Relaxed structures from a DFT study of interstitial N at the perfect 60° dislocation in Si (Fd-3m)

They can include metastable forms and reference structures, such as a clean host or a free molecule. Learned potentials proposed many of the starting structures, and made any amorphous part.

The defect in the dipole's cell (NSi576, charge +3), relaxed in r2SCAN:
577
Lattice="18.2425 -18.9558 -1.0481 21.6862 18.9558 0.6063 0 0 15.3992" pbc="T T T"
Si 23.912 -0.413 -0.21
Si 26.077 0.447 -0.239
Si 17.628 -2.757 -0.071
Si 19.826 -16.203 0.026
Si 22.11 -15.406 0.031
Si 20.05 -6.721 0.048
Si 22.263 -5.931 0.044
Si 15.473 -3.589 0
Si 22.101 -3.564 -0.042
Si 24.315 -2.759 -0.025
Si 15.491 -15.42 0.095
Si 22.278 -13.038 0.077
Si 24.551 -12.278 0.112
Si 17.854 -12.246 0.101
Si 17.897 -9.884 0.113
Si 24.594 -9.884 0.106
Si 20.108 -9.086 0.084
Si 26.837 -6.667 0.113
Si 15.646 -5.939 0.084
Si 29.079 -3.339 0.128
Si 11.292 -3.166 0.144
Si 15.648 -13.067 0.155
Si 13.549 -9.13 0.185
Si 26.85 -9.09 0.163
Si 13.5 -6.815 0.15
Si 29.092 -5.787 0.179
Si 10.887 -0.918 0.331
Si 11.347 -9.851 0.36
Si 31.5 -2.62 0.369
Si 9.127 -6.137 0.483
Si 38.799 -0.425 0.549
Si 6.911 -6.786 0.606
Si 9.139 -3.853 0.599
Si 32.181 -0.305 0.588
Si 34.489 0.416 0.639
Si 4.988 -2.745 0.765
Si 34.956 2.757 0.767
Si 33.043 6.806 0.91
Si 5.426 -0.41 0.978
Si 7.7 0.313 1.042
Si 1.145 0.409 0.994
Si 30.843 3.912 0.96
Si 30.82 6.187 1.03
Si 8.4 2.619 1.136
Si 28.603 9.864 1.132
Si 28.726 3.077 1.2
Si 10.844 3.287 1.339
Si 10.843 5.738 1.293
Si 26.483 6.743 1.258
Si 13.087 9.051 1.308
Si 26.421 9.081 1.271
Si 24.301 13.061 1.346
Si 24.483 3.567 1.438
Si 17.681 5.911 1.422
Si 24.316 5.92 1.372
Si 13.097 6.627 1.354
Si 19.894 6.706 1.419
Si 19.837 9.072 1.396
Si 15.338 9.868 1.363
Si 22.05 9.872 1.368
Si 22.094 12.234 1.398
Si 15.376 12.269 1.357
Si 17.653 13.026 1.416
Si 24.455 15.414 1.43
Si 15.627 2.726 1.486
Si 22.327 2.736 1.513
Si 17.839 3.545 1.501
Si 17.806 15.397 1.468
Si 20.101 16.189 1.486
Si 13.977 -0.449 1.668
Si 20.558 -0.417 1.699
Si 27.218 -0.366 1.741
Si 16.12 0.39 1.652
Si 22.746 0.393 1.688
Si 29.108 0.91 1.794
Si 18.751 -3.566 1.872
Si 25.535 -3.524 1.933
Si 14.374 -2.797 1.917
Si 20.94 -2.765 1.858
Si 16.532 -16.232 1.997
Si 18.766 -15.4 1.962
Si 18.939 -13.038 2.015
Si 21.176 -12.242 2.003
Si 21.224 -9.873 2.009
Si 16.806 -9.089 2.042
Si 23.461 -9.089 2.021
Si 16.74 -6.736 2.011
Si 23.418 -6.71 1.981
Si 18.926 -5.926 1.963
Si 25.654 -5.905 2.017
Si 27.791 -2.674 2.002
Si 14.597 -12.242 2.086
Si 14.621 -9.907 2.107
Si 27.976 -9.931 2.107
Si 30.229 -6.635 2.13
Si 12.436 -6.174 2.126
Si 12.356 -3.894 2.052
Si 32.515 -5.887 2.241
Si 10.239 -9.142 2.318
Si 32.639 -3.498 2.281
Si 10.229 -6.846 2.376
Si 34.985 -2.761 2.368
Si 35.528 -0.434 2.516
Si 37.786 0.385 2.494
Si 31.293 0.755 2.507
Si 5.862 -5.964 2.552
Si 8.121 -2.945 2.555
Si 5.934 -3.638 2.664
Si 34.007 3.65 2.714
Si 10.839 -0.882 2.777
Si 31.803 3.01 2.826
Si 34.078 5.976 2.804
Si 2.187 -0.402 2.92
Si 4.471 0.404 2.948
Si 8.559 -0.662 2.966
Si 4.955 2.74 3.005
Si 29.724 6.865 2.991
Si 29.696 9.16 3.047
Si 7.301 3.462 3.063
Si 7.423 5.852 3.094
Si 27.579 6.017 3.188
Si 9.712 6.591 3.195
Si 11.965 9.889 3.216
Si 25.322 9.905 3.19
Si 12.152 2.626 3.318
Si 27.681 3.675 3.255
Si 14.29 5.873 3.298
Si 21.016 5.913 3.347
Si 16.524 6.691 3.333
Si 23.205 6.718 3.296
Si 16.481 9.073 3.298
Si 23.142 9.075 3.285
Si 18.72 9.859 3.321
Si 18.766 12.23 3.338
Si 25.348 12.24 3.251
Si 21.008 13.026 3.334
Si 19.002 2.746 3.445
Si 25.58 2.771 3.374
Si 14.402 3.493 3.376
Si 21.19 3.551 3.421
Si 21.179 15.388 3.402
Si 23.425 16.216 3.38
Si 12.694 0.311 3.498
Si 17.23 -0.42 3.615
Si 23.911 -0.414 3.647
Si 19.401 0.399 3.599
Si 26.08 0.462 3.662
Si 15.482 -3.595 3.845
Si 22.102 -3.564 3.804
Si 17.634 -2.763 3.784
Si 24.32 -2.758 3.824
Si 19.827 -16.202 3.879
Si 15.487 -15.426 3.931
Si 22.106 -15.401 3.881
Si 22.277 -13.034 3.927
Si 17.852 -12.25 3.947
Si 20.107 -9.088 3.931
Si 20.05 -6.722 3.893
Si 15.644 -5.948 3.939
Si 22.263 -5.931 3.891
Si 11.214 -2.981 3.857
Si 15.644 -13.07 3.992
Si 24.549 -12.273 3.96
Si 17.895 -9.888 3.961
Si 24.595 -9.881 3.955
Si 26.851 -9.088 4.012
Si 26.839 -6.665 3.965
Si 29.093 -5.786 4.028
Si 29.088 -3.337 3.986
Si 13.551 -9.168 4.062
Si 13.513 -6.86 4.054
Si 11.344 -9.885 4.21
Si 31.518 -2.668 4.199
Si 9.134 -6.083 4.324
Si 32.184 -0.364 4.316
Si 9.132 -3.788 4.426
Si 38.808 -0.435 4.409
Si 34.478 0.404 4.421
Si 6.919 -6.745 4.455
Si 5.004 -2.747 4.633
Si 34.953 2.74 4.604
Si 1.131 0.411 4.843
Si 30.808 3.829 4.798
Si 33.029 6.766 4.756
Si 5.517 -0.422 4.877
Si 30.812 6.12 4.878
Si 7.864 0.292 4.984
Si 8.431 2.624 4.998
Si 28.599 9.906 4.99
Si 10.85 5.742 5.147
Si 26.437 6.839 5.079
Si 26.401 9.155 5.1
Si 28.719 2.983 5.24
Si 10.859 3.294 5.198
Si 24.306 5.933 5.217
Si 13.102 6.628 5.205
Si 13.091 9.05 5.16
Si 19.836 9.075 5.249
Si 15.346 9.851 5.219
Si 22.051 9.874 5.22
Si 15.392 12.243 5.22
Si 24.305 13.053 5.203
Si 15.618 2.725 5.332
Si 24.469 3.576 5.296
Si 17.679 5.909 5.272
Si 19.894 6.706 5.271
Si 22.091 12.239 5.254
Si 17.663 13.01 5.273
Si 17.832 15.376 5.335
Si 24.462 15.412 5.296
Si 20.112 16.181 5.342
Si 22.314 2.745 5.356
Si 17.837 3.54 5.351
Si 13.848 -0.495 5.49
Si 20.551 -0.417 5.537
Si 16.02 0.378 5.486
Si 22.719 0.403 5.525
Si 27.229 -0.351 5.637
Si 18.754 -3.571 5.723
Si 20.94 -2.765 5.705
Si 16.52 -16.235 5.842
Si 18.758 -15.406 5.813
Si 23.412 -6.715 5.83
Si 18.932 -5.93 5.813
Si 12.284 -3.727 5.813
Si 25.529 -3.527 5.784
Si 14.376 -2.802 5.755
Si 27.776 -2.664 5.845
Si 18.933 -13.044 5.865
Si 14.603 -12.268 5.936
Si 21.171 -12.247 5.854
Si 21.219 -9.877 5.859
Si 16.806 -9.093 5.891
Si 23.457 -9.095 5.871
Si 16.746 -6.737 5.861
Si 12.387 -6.05 5.94
Si 25.647 -5.908 5.867
Si 14.634 -9.942 5.964
Si 27.975 -9.93 5.957
Si 30.228 -6.636 5.98
Si 32.517 -5.899 6.089
Si 32.641 -3.516 6.129
Si 10.243 -9.132 6.154
Si 10.221 -6.831 6.213
Si 34.98 -2.768 6.216
Si 31.37 0.663 6.216
Si 35.494 -0.438 6.343
Si 37.761 0.381 6.337
Si 29.078 0.879 6.279
Si 5.877 -5.95 6.413
Si 8.182 -2.941 6.43
Si 5.978 -3.623 6.528
Si 31.819 2.942 6.645
Si 34.005 3.633 6.555
Si 34.083 5.959 6.648
Si 2.136 -0.398 6.773
Si 4.413 0.413 6.77
Si 29.713 6.863 6.822
Si 8.762 -0.717 6.923
Si 4.946 2.742 6.851
Si 7.296 3.474 6.906
Si 7.419 5.859 6.94
Si 29.703 9.161 6.883
Si 27.559 3.906 7.028
Si 27.504 6.185 7.016
Si 9.71 6.595 7.043
Si 23.144 9.079 7.138
Si 11.964 9.888 7.065
Si 25.328 9.903 7.062
Si 25.36 12.242 7.111
Si 12.156 2.594 7.177
Si 25.564 2.779 7.226
Si 14.401 3.481 7.229
Si 14.289 5.864 7.151
Si 21.02 5.913 7.2
Si 16.524 6.683 7.188
Si 23.208 6.722 7.152
Si 16.482 9.065 7.156
Si 18.718 9.859 7.179
Si 18.761 12.232 7.206
Si 21.001 13.027 7.193
Si 23.404 16.216 7.234
Si 19.005 2.747 7.296
Si 21.195 3.551 7.278
Si 21.162 15.391 7.272
Si 17.224 -0.416 7.435
Si 12.758 0.284 7.42
Si 19.405 0.399 7.438
Si 23.815 -0.414 7.491
Si 25.954 0.424 7.47
Si 17.627 -2.758 7.628
Si 19.813 -16.208 7.736
Si 22.101 -15.411 7.736
Si 20.045 -6.726 7.745
Si 22.256 -5.934 7.74
Si 15.472 -3.592 7.699
Si 22.094 -3.569 7.652
Si 24.301 -2.752 7.667
Si 15.485 -15.432 7.784
Si 15.643 -13.08 7.848
Si 22.274 -13.041 7.778
Si 17.847 -12.252 7.797
Si 24.548 -12.281 7.813
Si 17.892 -9.891 7.811
Si 24.592 -9.887 7.805
Si 20.103 -9.091 7.781
Si 13.5 -6.822 7.847
Si 26.835 -6.668 7.812
Si 15.644 -5.943 7.782
Si 29.079 -3.332 7.823
Si 11.294 -3.162 7.843
Si 13.546 -9.14 7.879
Si 26.848 -9.092 7.862
Si 29.087 -5.784 7.875
Si 31.512 -2.666 8.028
Si 10.889 -0.914 8.029
Si 11.347 -9.869 8.05
Si 32.228 -0.372 8.084
Si 9.127 -6.13 8.184
Si 6.912 -6.774 8.309
Si 9.142 -3.848 8.299
Si 38.719 -0.415 8.307
Si 34.477 0.396 8.278
Si 34.955 2.73 8.445
Si 4.985 -2.745 8.47
Si 30.815 3.844 8.599
Si 33.036 6.783 8.589
Si 5.424 -0.411 8.685
Si 7.699 0.312 8.745
Si 1.095 0.408 8.724
Si 28.989 0.945 8.688
Si 30.826 6.132 8.701
Si 8.399 2.617 8.836
Si 28.598 9.879 8.839
Si 28.637 3.194 8.913
Si 10.845 3.285 9.038
Si 10.843 5.734 8.992
Si 26.439 6.829 8.993
Si 13.088 9.044 9.008
Si 26.398 9.143 8.988
Si 17.683 5.912 9.126
Si 24.304 5.928 9.079
Si 13.098 6.622 9.052
Si 19.897 6.705 9.123
Si 19.838 9.071 9.101
Si 15.342 9.852 9.074
Si 22.051 9.872 9.072
Si 15.381 12.246 9.08
Si 22.093 12.234 9.104
Si 17.648 13.03 9.137
Si 24.302 13.054 9.052
Si 24.454 15.41 9.137
Si 15.631 2.726 9.186
Si 22.316 2.742 9.221
Si 17.843 3.545 9.204
Si 24.47 3.572 9.151
Si 17.79 15.407 9.218
Si 20.082 16.193 9.212
Si 13.981 -0.449 9.368
Si 20.541 -0.416 9.411
Si 27.191 -0.309 9.41
Si 16.125 0.39 9.355
Si 22.719 0.399 9.41
Si 18.751 -3.568 9.571
Si 25.523 -3.516 9.62
Si 14.376 -2.797 9.617
Si 20.939 -2.764 9.557
Si 16.493 -16.236 9.707
Si 18.739 -15.407 9.666
Si 18.927 -13.043 9.714
Si 21.167 -12.247 9.702
Si 21.218 -9.877 9.706
Si 16.799 -9.096 9.739
Si 23.455 -9.093 9.719
Si 16.737 -6.741 9.709
Si 23.411 -6.713 9.676
Si 18.924 -5.929 9.662
Si 25.644 -5.904 9.71
Si 12.359 -3.895 9.749
Si 27.758 -2.638 9.671
Si 14.58 -12.26 9.777
Si 14.614 -9.921 9.801
Si 27.969 -9.942 9.805
Si 30.211 -6.654 9.825
Si 12.438 -6.176 9.822
Si 31.064 0.719 9.756
Si 32.492 -5.893 9.946
Si 10.243 -9.147 10.008
Si 32.569 -3.506 9.991
Si 10.232 -6.85 10.071
Si 34.903 -2.737 10.102
Si 5.864 -5.963 10.257
Si 8.125 -2.944 10.255
Si 35.27 -0.38 10.32
Si 37.625 0.396 10.251
Si 5.939 -3.637 10.365
Si 31.773 2.882 10.45
Si 33.967 3.603 10.384
Si 10.845 -0.885 10.475
Si 34.061 5.939 10.483
Si 2.172 -0.402 10.628
Si 8.566 -0.662 10.665
Si 4.462 0.402 10.652
Si 4.95 2.737 10.707
Si 29.733 6.845 10.664
Si 29.705 9.144 10.733
Si 7.298 3.459 10.763
Si 7.419 5.847 10.793
Si 27.654 3.759 10.926
Si 27.56 6.074 10.89
Si 9.709 6.584 10.893
Si 11.958 9.877 10.912
Si 25.319 9.915 10.924
Si 12.153 2.625 11.018
Si 14.29 5.872 10.999
Si 16.525 6.689 11.039
Si 23.202 6.719 11.006
Si 16.481 9.07 11.01
Si 23.141 9.075 10.991
Si 18.72 9.858 11.027
Si 25.348 12.246 10.967
Si 21.007 13.026 11.04
Si 25.587 2.782 11.085
Si 14.403 3.491 11.076
Si 21.189 3.55 11.131
Si 21.016 5.911 11.054
Si 18.765 12.23 11.05
Si 21.175 15.39 11.114
Si 23.422 16.213 11.087
Si 12.697 0.31 11.198
Si 19.002 2.745 11.151
Si 17.232 -0.419 11.324
Si 19.403 0.399 11.315
Si 26.109 0.464 11.35
Si 23.934 -0.397 11.353
Si 15.484 -3.594 11.545
Si 22.105 -3.559 11.502
Si 17.637 -2.762 11.486
Si 24.321 -2.748 11.52
Si 19.812 -16.204 11.577
Si 15.478 -15.392 11.638
Si 22.095 -15.405 11.58
Si 22.267 -13.04 11.625
Si 17.852 -12.239 11.646
Si 20.108 -9.083 11.63
Si 20.052 -6.718 11.592
Si 15.646 -5.947 11.638
Si 22.265 -5.927 11.589
Si 11.216 -2.985 11.555
Si 15.644 -13.045 11.693
Si 24.539 -12.285 11.659
Si 17.897 -9.88 11.659
Si 24.579 -9.898 11.653
Si 26.83 -9.117 11.71
Si 26.8 -6.708 11.658
Si 29.034 -5.852 11.717
Si 28.969 -3.446 11.655
Si 13.554 -9.167 11.758
Si 13.515 -6.859 11.751
Si 31.289 -2.736 11.848
Si 31.161 -0.38 11.769
Si 11.349 -9.887 11.901
Si 9.138 -6.089 12.021
Si 9.135 -3.793 12.124
Si 38.756 -0.424 12.108
Si 6.924 -6.757 12.151
Si 5.011 -2.746 12.332
Si 34.242 0.549 12.31
Si 34.941 2.815 12.322
Si 30.868 3.812 12.436
Si 33.043 6.764 12.44
Si 1.098 0.414 12.538
Si 30.834 6.104 12.544
Si 5.529 -0.423 12.57
Si 7.873 0.292 12.681
N 32.512 0.348 12.665
Si 8.434 2.625 12.696
Si 28.81 2.891 12.74
Si 28.607 9.891 12.682
Si 10.849 5.742 12.846
Si 26.457 6.819 12.815
Si 26.411 9.138 12.826
Si 10.86 3.294 12.897
Si 24.315 5.931 12.924
Si 13.101 6.628 12.904
Si 13.087 9.051 12.859
Si 15.338 9.863 12.925
Si 22.051 9.871 12.924
Si 15.376 12.261 12.927
Si 24.308 13.055 12.913
Si 15.616 2.724 13.034
Si 24.47 3.574 12.994
Si 17.678 5.906 12.977
Si 19.893 6.702 12.975
Si 19.837 9.07 12.951
Si 22.096 12.234 12.954
Si 17.65 13.024 12.974
Si 17.801 15.395 13.037
Si 24.471 15.412 12.996
Si 20.09 16.188 13.043
Si 29.43 0.65 13.106
Si 22.32 2.742 13.065
Si 17.835 3.537 13.055
Si 13.845 -0.498 13.192
Si 16.016 0.377 13.19
Si 22.753 0.401 13.237
Si 20.576 -0.413 13.251
Si 27.334 -0.352 13.321
Si 18.761 -3.565 13.425
Si 20.949 -2.762 13.408
Si 16.509 -16.22 13.543
Si 18.752 -15.401 13.513
Si 23.409 -6.717 13.531
Si 18.939 -5.923 13.513
Si 12.282 -3.731 13.513
Si 25.519 -3.533 13.485
Si 14.375 -2.805 13.455
Si 27.762 -2.687 13.549
Si 18.929 -13.039 13.564
Si 14.624 -12.232 13.643
Si 21.169 -12.246 13.554
Si 21.217 -9.876 13.558
Si 16.818 -9.077 13.592
Si 23.455 -9.097 13.571
Si 16.754 -6.725 13.561
Si 12.385 -6.056 13.639
Si 25.643 -5.915 13.566
Si 14.645 -9.914 13.667
Si 27.971 -9.932 13.655
Si 30.214 -6.635 13.672
Si 10.244 -9.145 13.849
Si 32.489 -5.839 13.779
Si 32.569 -3.422 13.8
Si 10.219 -6.842 13.91
Si 34.938 -2.73 13.903
Si 37.736 0.4 14.045
Si 5.882 -5.958 14.109
Si 8.185 -2.944 14.128
Si 35.446 -0.398 14.061
Si 31.595 0.866 14.11
Si 5.982 -3.629 14.226
Si 34.046 3.723 14.284
Si 2.155 -0.396 14.443
Si 31.844 3.128 14.402
Si 34.103 6.028 14.362
Si 4.426 0.414 14.454
Si 4.95 2.744 14.544
Si 29.735 6.833 14.502
Si 8.763 -0.72 14.622
Si 7.298 3.475 14.602
Si 7.419 5.859 14.638
Si 29.705 9.137 14.574
Si 27.665 3.696 14.651
Si 27.572 6.024 14.69
Si 9.71 6.594 14.743
Si 23.148 9.075 14.839
Si 11.961 9.89 14.764
Si 25.336 9.894 14.773
Si 25.366 12.236 14.817
Si 12.154 2.594 14.877
Si 25.586 2.77 14.915
Si 14.398 3.482 14.929
Si 14.286 5.865 14.851
Si 21.023 5.909 14.901
Si 16.519 6.685 14.887
Si 23.212 6.718 14.852
Si 16.478 9.067 14.853
Si 18.716 9.857 14.873
Si 18.762 12.228 14.892
Si 21.002 13.024 14.885
Si 23.41 16.22 14.924
Si 19.005 2.744 14.998
Si 21.195 3.547 14.978
Si 21.171 15.387 14.952
Si 17.226 -0.416 15.135
Si 12.753 0.283 15.12
Si 19.407 0.397 15.137
